Relaxed structures from a DFT study of gaseous Sb(OMe); name: methoxoantimony

They can include metastable forms and fragments. An ion may have rearranged or come apart. Learned potentials proposed many of the starting structures.

The neutral form of Sb(OMe) (1 C, 3 H, 1 O and 1 Sb atoms, triplet), relaxed in ωB97X-D3(BJ):
6
pbc="F F F"
Sb 0 -1.521 1.889
C 0.013 0.357 -0.385
O -0.263 -0.967 0.033
H -0.21 0.425 -1.452
H -0.608 1.088 0.148
H 1.068 0.619 -0.232

The cation of Sb(OMe) (1 C, 3 H, 1 O and 1 Sb atoms, charge +1, doublet), relaxed in ωB97X-D3(BJ):
6
pbc="F F F"
Sb 0.263 -1.701 1.775
C -0.013 0.404 -0.399
O -0.508 -0.683 0.428
H -0.102 0.079 -1.434
H -0.662 1.259 -0.218
H 1.022 0.642 -0.153

The anion of Sb(OMe) (1 C, 3 H, 1 O and 1 Sb atoms, charge -1, doublet), relaxed in ωB97X-D3(BJ):
6
pbc="F F F"
Sb 0.039 -1.5 1.927
C 0.001 0.337 -0.39
O -0.269 -0.981 -0.024
H -0.207 0.466 -1.466
H -0.617 1.062 0.165
H 1.053 0.615 -0.212
